Relaxed point defects in Pt3Si (C2/m)

Each is one defect in a periodic cell, named by the atoms that it adds and removes. Nearby atoms may have rearranged, and its site needn't be the most stable one. Unless it was free, the lattice is the bulk crystal's, which may come from another functional.

One interstitial H atom (HPt24Si8), relaxed in r2SCAN with the lattice free:
33
Lattice="0.0111 -7.8825 0.01 -0.3406 0.0105 -7.9565 7.1553 11.8285 -11.9557" pbc="T T T"
Pt 6.6 3.967 -17.362
Si 5.013 7.903 -16.25
Pt 6.933 6.484 -15.929
Pt 6.956 9.328 -15.935
Si 5.002 3.961 -15.635
Pt 5.111 5.743 -13.956
Pt 5.121 2.205 -13.932
Pt 2.946 3.977 -13.38
Pt 6.773 7.893 -13.364
Si 5.182 3.997 -12.282
Pt 7.136 5.382 -11.964
Pt 3.315 -1.414 -11.944
Pt 3.306 1.46 -11.933
Pt 7.067 10.412 -11.871
Si 5.21 7.906 -11.615
Pt 3.644 3.94 -10.526
Pt 1.515 -2.227 -9.983
Pt 1.455 2.175 -9.96
Pt 5.285 6.119 -9.961
Pt 5.28 1.78 -9.92
Pt 3.096 0 -9.36
Si 1.534 -3.959 -8.265
Pt 3.444 2.507 -7.958
Pt 3.435 5.391 -7.969
Si 1.571 0.051 -7.572
Pt -0.039 -3.923 -6.535
Pt 3.823 0.024 -6.523
Pt 1.63 -1.768 -5.973
Pt 1.617 1.819 -5.948
Si 1.746 0.008 -4.351
Si 1.721 -3.979 -3.698
Pt 0.113 0.078 -2.671
H 0.578 -1.153 -1.518

One interstitial C atom (CPt48Si16), relaxed in r2SCAN with the lattice free:
65
Lattice="7.3848 0.0036 -7.9684 -7.7191 -7.914 0.0168 -7.6851 7.8802 0.0422" pbc="T T T"
Pt -0.42 -6.577 -7.917
Pt -0.369 -1.427 -7.937
Pt -4.167 2.525 -7.914
Si -6.074 -0.06 -7.565
Si 1.568 0.008 -7.628
Si -2.203 3.904 -7.623
Si -2.339 -3.913 -7.541
Pt 0.037 3.945 -6.559
Pt -0.036 -3.972 -6.535
Pt -3.831 0.011 -6.526
Pt 3.829 0.01 -6.512
Pt 1.677 -1.817 -6.02
Pt -6.039 1.765 -5.979
Pt 1.697 1.789 -5.994
Pt -2.13 5.738 -5.989
Pt -2.201 -5.737 -5.947
Pt -2.181 -2.131 -5.921
Pt -6.058 -1.806 -5.91
Pt -2.15 2.167 -5.92
Pt -4.332 -3.958 -5.429
Pt -0.468 0.024 -5.406
Pt -4.358 3.921 -5.373
Pt -8.226 -0.013 -5.34
Si 1.836 -0.035 -4.4
Si -2.072 -3.956 -4.313
Si -5.986 0.028 -4.276
Si -2.115 3.992 -4.334
Pt -4.032 -6.469 -3.963
Pt -0.135 -2.521 -4.004
Pt -4.022 1.407 -3.985
Pt -0.084 2.629 -4.024
Pt -3.964 6.42 -3.97
Pt -7.922 -2.499 -3.912
Pt -4.105 -1.456 -3.944
Pt -7.848 2.492 -3.949
Si -2.152 -0.098 -3.796
Si -5.876 -3.774 -3.721
Si -9.799 -0.012 -3.592
Si -5.905 3.92 -3.619
Pt 0.238 -0.009 -2.676
Pt -3.632 -3.918 -2.581
Pt -7.54 -0.016 -2.517
Pt -3.622 3.909 -2.548
Pt -1.984 -1.758 -2.05
Pt -5.812 -5.564 -1.984
Pt -2.077 1.612 -1.989
Pt -9.717 1.785 -1.95
C -0.085 1.981 -1.995
Pt -5.857 2.144 -1.98
Pt -5.822 5.718 -1.997
Pt -5.905 -2.193 -1.922
Pt -9.752 -1.789 -1.933
Pt -11.952 0.02 -1.382
Pt -4.256 -0.033 -1.392
Pt -8.033 3.945 -1.413
Pt -8.126 -3.942 -1.297
Si -2.012 -0.178 -0.252
Si -9.669 0.009 -0.311
Si -5.775 3.941 -0.338
Si -5.737 -3.853 -0.177
Pt -11.61 -2.491 0.039
Pt -3.783 -2.495 -0.028
Pt -7.726 1.436 0.019
Pt -3.856 2.518 -0.009
Pt -7.652 6.428 -0.018

One interstitial N atom (NPt48Si16), relaxed in r2SCAN with the lattice free:
65
Lattice="7.3194 -0.0997 -7.8926 -7.6606 -7.8745 -0.0967 -7.7258 7.9407 0.0387" pbc="T T T"
Pt -0.119 -6.226 -7.806
Si -2.303 -3.966 -7.625
Si -6.179 -0.016 -7.574
Si 1.551 -0.04 -7.647
Si -2.301 3.88 -7.575
Pt 0.037 -3.896 -6.458
Pt -3.894 -0.027 -6.53
Pt 3.799 -0.008 -6.487
Pt -0.013 3.849 -6.468
Pt -2.178 -5.744 -6.011
Pt -2.213 -2.19 -5.993
Pt 1.676 -1.777 -5.965
Pt -2.21 5.713 -5.97
Pt -6.034 -1.834 -5.948
Pt 1.645 1.695 -5.946
Pt -5.988 1.816 -5.866
Pt -2.22 2.12 -5.933
Pt -8.213 0.009 -5.504
Pt -4.373 -4 -5.434
Pt -0.58 -0.042 -5.372
Pt -4.35 3.974 -5.356
Si -2.092 -3.977 -4.345
Si -5.97 -0.055 -4.316
Si 1.697 -0.063 -4.255
Si -2.115 3.829 -4.214
Pt -4.035 -6.493 -4.049
Pt -7.935 -2.528 -4.026
Pt -0.171 -2.533 -4.023
Pt -4.038 -1.476 -4.006
Pt -4.072 1.403 -3.977
Pt -0.126 2.431 -3.984
Pt -7.922 2.475 -3.974
Pt -4.04 6.496 -3.97
Si -5.962 -3.929 -3.706
Si -9.784 0.036 -3.74
Si -6.024 3.919 -3.686
Si -2.148 -0.015 -3.627
Pt -3.687 -4.013 -2.633
Pt -7.543 -0.021 -2.6
Pt -3.809 4.041 -2.59
Pt 0.125 -0.08 -2.489
Pt -5.833 -5.763 -2.08
Pt -2.013 -1.92 -2.092
Pt -9.748 -1.74 -2.056
Pt -2.161 2.034 -2.144
Pt -5.858 -2.193 -2.034
Pt -9.749 1.754 -2.025
Pt -5.877 2.14 -2
Pt -5.882 5.718 -2.013
Pt -8.081 -3.867 -1.477
Pt -11.93 0.021 -1.436
Pt -4.142 -0.008 -1.444
Pt -8.083 3.889 -1.448
N -1.091 0.807 -0.976
Si -5.796 -3.994 -0.385
Si -9.635 -0.003 -0.367
Si -5.808 3.941 -0.361
Si -1.981 -0.477 -0.22
Pt -11.569 -2.472 -0.074
Pt -3.851 -2.539 -0.058
Pt -7.679 -1.397 -0.073
Pt -7.728 1.463 -0.021
Pt -3.86 2.546 -0.03
Pt -11.549 2.563 -0.042
Pt -7.578 6.335 -0.006

One interstitial Li atom (LiPt48Si16), relaxed in r2SCAN with the lattice free:
65
Lattice="7.3396 0 -7.9881 -7.6978 -7.8699 -0.011 -7.6978 7.8699 -0.011" pbc="T T T"
Pt -0.371 -1.479 -7.998
Pt -0.371 1.478 -7.998
Si -2.293 -3.952 -7.773
Si 1.523 -0.001 -7.81
Si -2.293 3.95 -7.773
Si -6.168 -0.001 -7.713
Si 6.088 -0.001 -6.801
Pt 3.754 -0.001 -6.657
Pt 0.006 -3.974 -6.613
Pt -3.864 -0.001 -6.606
Pt 0.006 3.972 -6.613
Pt -2.226 -5.657 -6.064
Pt -2.2 -2.206 -6.073
Pt 1.683 -1.772 -6.134
Pt 1.683 1.77 -6.134
Pt -2.2 2.205 -6.073
Pt -2.226 5.655 -6.064
Pt -6.093 -1.703 -6.01
Pt -6.093 1.701 -6.01
Pt -4.392 -3.94 -5.495
Pt -0.593 -0.001 -5.472
Pt -4.392 3.939 -5.495
Pt -8.174 -0.001 -4.905
Si 1.673 -0.001 -4.435
Si -2.126 -3.83 -4.294
Si -2.126 3.828 -4.294
Pt -0.095 -2.465 -4.152
Si -5.859 -0.001 -4.176
Pt -0.095 2.463 -4.152
Pt -4.084 -6.445 -4.083
Pt -4.027 -1.478 -4.103
Pt -4.027 1.477 -4.103
Pt -4.084 6.443 -4.083
Pt -7.955 -2.574 -4.019
Pt -7.955 2.572 -4.019
Si -5.96 -3.959 -3.769
Si -5.96 3.957 -3.769
Si -2.132 -0.001 -3.654
Si -9.971 -0.001 -3.459
Pt -3.749 -4.025 -2.618
Pt 0.106 -0.001 -2.632
Pt -3.749 4.023 -2.618
Pt -2.01 -1.974 -2.268
Pt -7.39 -0.001 -2.344
Pt -2.01 1.972 -2.268
Pt -5.862 -5.74 -2.076
Pt -5.867 -2.252 -2.083
Pt -5.867 2.251 -2.083
Pt -5.862 5.738 -2.076
Pt -9.708 -1.8 -1.969
Pt -9.708 1.799 -1.969
Pt -4.369 -0.001 -1.634
Pt -8.021 -3.938 -1.471
Pt -8.021 3.937 -1.471
Pt -11.887 -0.001 -1.437
Li -2.131 -0.001 -0.913
Si -5.766 -3.944 -0.364
Si -5.766 3.942 -0.364
Si -9.608 -0.001 -0.321
Pt -7.71 -6.42 -0.196
Pt -3.801 -2.447 -0.157
Pt -3.801 2.445 -0.157
Pt -7.71 6.418 -0.196
Pt -11.595 -2.516 -0.018
Pt -11.595 2.514 -0.018

One interstitial F atom (FPt48Si16), relaxed in r2SCAN with the lattice free:
65
Lattice="7.5203 0 -7.9091 -7.8089 -7.8901 0.0615 -7.809 7.8901 0.0615" pbc="T T T"
Pt -0.094 -6.508 -7.786
Pt 3.705 -2.523 -7.837
Pt -0.094 -1.409 -7.786
Si 1.659 0.198 -7.754
Pt -4.104 2.495 -7.776
Si -2.264 -3.959 -7.657
Si -6.15 -0.226 -7.693
Pt -0.443 1.442 -7.725
Pt -0.443 6.421 -7.725
Si -2.181 3.931 -7.438
Pt 3.843 -0.015 -6.475
Pt 0.116 3.931 -6.481
Pt 0.083 -3.959 -6.433
Pt -3.966 -0.013 -6.413
Pt -2.157 -5.725 -5.966
Pt -2.157 -2.192 -5.966
Pt 1.735 1.732 -5.905
Pt 1.807 -1.869 -5.774
Pt -6.074 -1.759 -5.844
Pt -6.002 1.842 -5.713
Pt -2.169 2.026 -5.733
Pt -2.169 5.837 -5.733
Pt -4.12 3.931 -5.354
Pt -4.365 -3.959 -5.317
Pt -0.433 -0.082 -5.291
Pt -8.242 0.055 -5.229
Si -1.775 3.931 -4.466
Si -2.09 -3.959 -4.268
Si -6.267 3.931 -4.302
Si 1.848 -0.018 -4.207
Si -5.961 -0.009 -4.145
Pt -3.989 -6.476 -3.932
Pt -3.989 -1.442 -3.932
Pt 0.033 2.495 -3.886
Pt -7.776 -2.523 -3.825
Pt -0.223 -2.475 -3.843
Pt -8.032 2.447 -3.782
Pt -4.062 1.44 -3.748
Pt -4.062 6.423 -3.748
Si -2.087 0.068 -3.592
Si -5.867 -3.959 -3.533
Si -9.896 -0.096 -3.53
F -2.357 3.931 -2.931
Pt -4.696 3.931 -2.649
Pt -3.617 -3.959 -2.495
Pt -7.622 -0.144 -2.463
Pt 0.187 0.117 -2.525
Pt -5.807 -5.723 -1.868
Pt -5.807 -2.195 -1.868
Pt -2.003 -1.747 -1.939
Pt -9.812 1.72 -1.877
Pt -1.952 1.722 -1.771
Pt -9.761 -1.75 -1.71
Pt -6.062 1.869 -1.72
Pt -6.062 5.994 -1.72
Pt -4.101 -0.069 -1.382
Pt -7.985 -3.959 -1.28
Pt -11.91 0.041 -1.32
Pt -8.169 3.931 -1.336
Si -5.867 3.931 -0.432
Si -5.758 -3.959 -0.194
Si -1.931 0.044 -0.15
Si -9.74 -0.071 -0.089
Pt -3.935 2.512 0.024
Pt -11.744 -2.539 0.086

One interstitial Al atom (AlPt48Si16), relaxed in r2SCAN with the lattice free:
65
Lattice="7.4894 0.0246 -8.1116 -7.6982 -7.8818 0.162 -7.7645 7.9401 0.0589" pbc="T T T"
Pt 3.682 2.534 -8.034
Pt -0.157 6.501 -8
Pt -0.145 -6.419 -7.926
Pt 3.525 -2.514 -7.917
Si -2.238 4.069 -7.891
Pt -0.306 -1.465 -7.789
Si 1.858 -0.27 -7.726
Si -5.928 0.079 -7.605
Si -2.1 -3.89 -7.532
Pt 0.31 4.049 -6.664
Pt 4.135 -0.08 -6.585
Pt -3.617 0.141 -6.51
Pt 0.158 -3.927 -6.446
Si -0.353 1.83 -6.151
Pt 1.943 1.572 -6.086
Pt -2.036 5.62 -6.055
Pt -2.032 -5.716 -5.933
Pt -5.812 -1.668 -5.938
Pt 1.731 -1.687 -5.868
Pt -5.951 1.795 -5.917
Pt -2.424 2.631 -5.88
Pt -2.168 -2.18 -5.815
Pt -8.175 0.004 -5.363
Pt -4.369 -3.973 -5.322
Pt -4.599 4.068 -5.302
Pt -0.466 -0.186 -5.084
Si -5.849 0.032 -4.284
Si -2.091 -4.022 -4.228
Si -2.086 4.251 -4.105
Pt -7.672 -2.491 -3.955
Pt -3.829 6.434 -4
Pt -3.82 -6.438 -3.903
Al 1.897 -0.032 -3.949
Pt -3.946 1.435 -3.934
Pt -7.864 2.49 -3.878
Pt -0.268 2.6 -3.889
Pt -0.176 -2.617 -3.832
Pt -4.01 -1.502 -3.805
Si -9.702 0.053 -3.569
Si -5.86 -3.964 -3.506
Si -5.996 3.963 -3.506
Si -2.153 -0.076 -3.448
Pt -7.448 -0.025 -2.609
Pt -3.637 -4.012 -2.463
Pt -3.668 3.971 -2.467
Pt 0.034 -0.046 -2.362
Pt -5.852 -5.791 -1.953
Pt -5.733 2.157 -1.977
Pt -5.85 5.789 -1.95
Pt -9.582 -1.772 -1.872
Pt -2.021 1.783 -1.886
Pt -5.89 -2.181 -1.791
Pt -1.982 -1.934 -1.776
Pt -9.671 1.765 -1.807
Pt -11.903 0.032 -1.28
Pt -4.1 -0.041 -1.337
Pt -7.925 3.848 -1.254
Pt -8.029 -3.965 -1.179
Si -5.637 3.974 -0.313
Si -5.824 -4.026 -0.153
Si -9.631 -0.023 -0.194
Si -1.837 -0.029 -0.239
Pt -7.467 1.181 -0.197
Pt -11.625 2.542 0.095
Pt -11.465 -2.431 0.173

One interstitial He atom (HePt48Si16), relaxed in r2SCAN with the lattice free:
65
Lattice="7.41 0 -7.9436 -7.7463 -7.8553 0.012 -7.7463 7.8552 0.012" pbc="T T T"
Pt -0.339 -6.397 -7.881
Pt -0.284 -1.421 -7.892
Pt -0.284 1.419 -7.892
Pt -0.339 6.396 -7.881
Pt 3.418 -2.454 -7.811
Si -6.21 -0.001 -7.753
Pt 3.418 2.453 -7.81
Si -2.26 -4.093 -7.745
Si -2.26 4.092 -7.745
Si 1.67 -0.001 -7.543
Pt -3.882 -0.001 -6.863
Pt -0.03 -3.913 -6.5
Pt 3.936 -0.001 -6.501
Pt -0.03 3.911 -6.5
Pt -6.029 -1.738 -5.988
Pt -6.029 1.736 -5.988
Pt -2.189 -5.657 -5.908
Pt -2.159 -2.169 -5.895
Pt -2.159 2.167 -5.895
Pt -2.189 5.655 -5.908
Pt 1.667 -1.789 -5.839
Pt 1.667 1.787 -5.839
Pt -4.383 -3.895 -5.357
Pt -8.244 -0.001 -5.379
Pt -0.352 -0.001 -5.354
Pt -4.383 3.893 -5.357
Si -2.631 -0.001 -4.942
Si -5.962 -0.001 -4.29
Si -2.076 -3.896 -4.215
Si 1.837 -0.001 -4.177
Si -2.076 3.894 -4.215
Pt -4.007 -6.4 -3.962
Pt -7.866 -2.511 -3.985
Pt -7.866 2.509 -3.985
Pt -4.007 6.398 -3.962
Pt -0.196 -2.435 -3.838
Pt -4.081 -1.466 -3.834
Pt -4.081 1.465 -3.834
Pt -0.196 2.434 -3.838
Si -9.835 -0.001 -3.668
Si -5.985 -3.934 -3.64
Si -5.985 3.932 -3.64
He -1.835 -0.001 -3.069
Pt -7.562 -0.001 -2.564
Pt -3.713 -3.949 -2.545
Pt -3.713 3.948 -2.545
Pt 0.387 -0.001 -2.393
Pt -9.736 -1.787 -2.008
Pt -9.736 1.785 -2.008
Pt -5.856 -5.634 -1.919
Pt -5.887 -2.137 -1.938
Pt -5.887 2.135 -1.938
Pt -5.856 5.632 -1.919
Pt -2.039 -2.004 -1.722
Pt -2.039 2.002 -1.722
Pt -12.01 -0.001 -1.549
Pt -7.978 -3.845 -1.416
Pt -4.153 -0.001 -1.394
Pt -7.978 3.843 -1.416
Si -9.567 -0.001 -0.465
Si -1.923 -0.001 -0.361
Si -5.796 -3.939 -0.224
Si -5.797 3.937 -0.224
Pt -11.508 -2.562 0.015
Pt -11.508 2.56 0.015
